Relaxed surfaces of CaSc4O6 (Cmcm)

Miller indices refer to the conventional cell with roughly a = 3.1 Å, b = 10.4 Å, c = 16.0 Å. A slab's termination, or an adsorbate's site, needn't be the most stable one. Unless it was free, the lattice is the bulk crystal's, which may come from another functional.

A (130) slab with Cl added as an adsorbate (Ca8ClO48Sc32), relaxed in RPBE with the first 58 atoms held:
89
Lattice="7.0789 0 0 0 16.1397 0 0 0 24.6531" pbc="T T F"
O 6.285 4.035 6.254
Ca 3.921 4.035 6.373
O 2.002 2.538 6.757
O 2.002 5.532 6.757
Sc 7.025 2.284 6.958
Sc 7.025 5.786 6.958
O 4.964 1.354 7.255
O 4.964 6.715 7.255
Sc 2.764 0.805 7.458
Sc 2.764 7.265 7.458
O 0.695 0.061 7.577
O 0.695 8.009 7.577
Sc 5.676 8.659 7.828
Sc 5.676 15.551 7.828
O 3.519 9.237 7.968
O 3.519 14.972 7.968
Sc 1.506 10.19 8.206
Sc 1.506 14.02 8.206
O 6.458 10.495 8.409
O 2.287 12.105 8.429
O 6.458 13.714 8.409
O 4.22 4.035 8.612
Ca 4.721 12.105 8.565
Ca 1.903 4.035 8.789
O 7.008 2.584 9.014
O 7.008 5.485 9.014
Sc 4.919 2.226 9.275
Sc 4.919 5.844 9.275
O 2.875 1.423 9.489
O 2.875 6.647 9.489
Sc 0.742 0.686 9.769
Sc 0.742 7.384 9.769
O 5.629 0.043 9.86
O 5.629 8.027 9.86
Sc 3.516 8.775 10.134
Sc 3.516 15.434 10.134
O 1.497 9.6 10.206
O 1.497 14.61 10.206
Sc 6.495 10.208 10.564
Sc 6.495 14.002 10.564
O 4.356 10.624 10.744
O 4.356 13.586 10.744
Ca 2.386 12.105 10.908
O 2.118 4.035 11.082
O 0.067 12.105 11.071
Ca 6.878 4.035 11.246
O 4.908 2.554 11.41
O 4.908 5.516 11.41
Sc 2.769 2.138 11.589
Sc 2.769 5.932 11.589
O 0.687 1.53 11.947
O 0.687 6.54 11.947
Sc 5.747 0.706 12.02
Sc 5.747 7.364 12.02
O 3.635 8.113 12.293
O 3.635 16.096 12.293
Sc 1.443 8.756 12.385
Sc 1.443 15.454 12.385
O 6.392 9.476 12.68
O 6.387 14.707 12.66
Sc 4.33 10.256 12.873
Sc 4.349 13.897 12.876
O 2.241 10.649 13.143
O 2.254 13.548 13.136
Ca 0.274 12.093 13.362
O 5.036 12.089 13.534
Ca 4.544 4.056 13.593
O 6.982 4.03 13.747
O 2.799 5.649 13.702
O 2.812 2.429 13.768
Sc 0.683 2.099 13.932
Sc 0.687 5.959 13.931
O 5.774 6.91 14.146
O 5.737 1.163 14.21
Sc 3.594 0.575 14.299
Sc 3.584 7.39 14.533
O 1.475 8.115 14.554
O 1.492 16.085 14.599
Sc 6.469 8.875 14.699
Sc 6.5 15.323 14.681
O 4.283 9.419 14.883
O 4.297 14.774 14.907
Sc 2.238 10.33 15.183
Sc 2.238 13.841 15.186
O 0.175 10.589 15.406
O 0.181 13.591 15.393
Ca 5.331 12.095 15.769
O 2.969 12.089 15.889
Cl 3.68 6.531 16.835

A (130) slab with Cl added as an adsorbate (Ca8ClO48Sc32), relaxed in RPBE with the first 58 atoms held:
89
Lattice="7.0789 0 0 0 16.1397 0 0 0 24.6531" pbc="T T F"
O 6.285 4.035 6.254
Ca 3.921 4.035 6.373
O 2.002 2.538 6.757
O 2.002 5.532 6.757
Sc 7.025 2.284 6.958
Sc 7.025 5.786 6.958
O 4.964 1.354 7.255
O 4.964 6.715 7.255
Sc 2.764 0.805 7.458
Sc 2.764 7.265 7.458
O 0.695 0.061 7.577
O 0.695 8.009 7.577
Sc 5.676 8.659 7.828
Sc 5.676 15.551 7.828
O 3.519 9.237 7.968
O 3.519 14.972 7.968
Sc 1.506 10.19 8.206
Sc 1.506 14.02 8.206
O 6.458 10.495 8.409
O 2.287 12.105 8.429
O 6.458 13.714 8.409
O 4.22 4.035 8.612
Ca 4.721 12.105 8.565
Ca 1.903 4.035 8.789
O 7.008 2.584 9.014
O 7.008 5.485 9.014
Sc 4.919 2.226 9.275
Sc 4.919 5.844 9.275
O 2.875 1.423 9.489
O 2.875 6.647 9.489
Sc 0.742 0.686 9.769
Sc 0.742 7.384 9.769
O 5.629 0.043 9.86
O 5.629 8.027 9.86
Sc 3.516 8.775 10.134
Sc 3.516 15.434 10.134
O 1.497 9.6 10.206
O 1.497 14.61 10.206
Sc 6.495 10.208 10.564
Sc 6.495 14.002 10.564
O 4.356 10.624 10.744
O 4.356 13.586 10.744
Ca 2.386 12.105 10.908
O 2.118 4.035 11.082
O 0.067 12.105 11.071
Ca 6.878 4.035 11.246
O 4.908 2.554 11.41
O 4.908 5.516 11.41
Sc 2.769 2.138 11.589
Sc 2.769 5.932 11.589
O 0.687 1.53 11.947
O 0.687 6.54 11.947
Sc 5.747 0.706 12.02
Sc 5.747 7.364 12.02
O 3.635 8.113 12.293
O 3.635 16.096 12.293
Sc 1.443 8.756 12.385
Sc 1.443 15.454 12.385
O 6.39 9.491 12.67
O 6.391 14.705 12.66
Sc 4.352 10.293 12.874
Sc 4.345 13.915 12.875
O 2.252 10.66 13.13
O 2.254 13.555 13.142
Ca 0.277 12.111 13.36
Ca 4.547 4.035 13.541
O 5.042 12.104 13.542
O 6.951 4.005 13.641
O 2.819 5.656 13.723
O 2.808 2.428 13.759
Sc 0.68 2.104 13.929
Sc 0.678 5.852 14.106
O 5.735 1.168 14.212
O 5.753 6.923 14.162
Sc 3.593 0.581 14.297
Sc 3.57 7.486 14.295
O 1.514 8.182 14.551
O 1.493 16.095 14.603
Sc 6.503 8.87 14.692
Sc 6.5 15.329 14.68
O 4.29 9.42 14.918
O 4.296 14.785 14.913
Sc 2.236 10.348 15.173
Sc 2.241 13.851 15.193
O 0.179 10.608 15.398
O 0.183 13.604 15.401
Ca 5.34 12.1 15.775
O 2.976 12.102 15.898
Cl 0.86 5.434 16.543

A (130) slab with Cl added as an adsorbate (Ca8ClO48Sc32), relaxed in RPBE with the first 58 atoms held:
89
Lattice="7.0789 0 0 0 16.1397 0 0 0 24.6531" pbc="T T F"
O 6.285 4.035 6.254
Ca 3.921 4.035 6.373
O 2.002 2.538 6.757
O 2.002 5.532 6.757
Sc 7.025 2.284 6.958
Sc 7.025 5.786 6.958
O 4.964 1.354 7.255
O 4.964 6.715 7.255
Sc 2.764 0.805 7.458
Sc 2.764 7.265 7.458
O 0.695 0.061 7.577
O 0.695 8.009 7.577
Sc 5.676 8.659 7.828
Sc 5.676 15.551 7.828
O 3.519 9.237 7.968
O 3.519 14.972 7.968
Sc 1.506 10.19 8.206
Sc 1.506 14.02 8.206
O 6.458 10.495 8.409
O 2.287 12.105 8.429
O 6.458 13.714 8.409
O 4.22 4.035 8.612
Ca 4.721 12.105 8.565
Ca 1.903 4.035 8.789
O 7.008 2.584 9.014
O 7.008 5.485 9.014
Sc 4.919 2.226 9.275
Sc 4.919 5.844 9.275
O 2.875 1.423 9.489
O 2.875 6.647 9.489
Sc 0.742 0.686 9.769
Sc 0.742 7.384 9.769
O 5.629 0.043 9.86
O 5.629 8.027 9.86
Sc 3.516 8.775 10.134
Sc 3.516 15.434 10.134
O 1.497 9.6 10.206
O 1.497 14.61 10.206
Sc 6.495 10.208 10.564
Sc 6.495 14.002 10.564
O 4.356 10.624 10.744
O 4.356 13.586 10.744
Ca 2.386 12.105 10.908
O 2.118 4.035 11.082
O 0.067 12.105 11.071
Ca 6.878 4.035 11.246
O 4.908 2.554 11.41
O 4.908 5.516 11.41
Sc 2.769 2.138 11.589
Sc 2.769 5.932 11.589
O 0.687 1.53 11.947
O 0.687 6.54 11.947
Sc 5.747 0.706 12.02
Sc 5.747 7.364 12.02
O 3.635 8.113 12.293
O 3.635 16.096 12.293
Sc 1.443 8.756 12.385
Sc 1.443 15.454 12.385
O 6.396 9.482 12.68
O 6.391 14.725 12.654
Sc 4.319 10.327 12.88
Sc 4.359 13.918 12.874
O 2.264 13.539 13.135
O 2.257 10.611 13.2
Ca 0.321 12.059 13.384
Ca 4.547 4.047 13.544
O 5.069 12.116 13.534
O 6.975 4.031 13.748
O 2.811 2.431 13.761
O 2.818 5.663 13.776
Sc 0.678 2.108 13.937
Sc 0.674 5.971 13.93
O 5.746 1.161 14.2
O 5.739 6.908 14.201
Sc 3.596 0.581 14.311
Sc 3.542 7.5 14.425
O 1.415 8.067 14.435
O 1.5 16.07 14.59
Sc 6.477 8.89 14.688
Sc 6.509 15.321 14.688
O 4.379 9.481 14.788
O 4.298 14.779 14.907
Sc 2.253 13.845 15.183
Sc 2.276 10.283 15.365
O 0.214 10.571 15.43
O 0.197 13.582 15.386
Ca 5.353 12.08 15.776
O 2.987 12.086 15.902
Cl 2.897 8.243 17.055
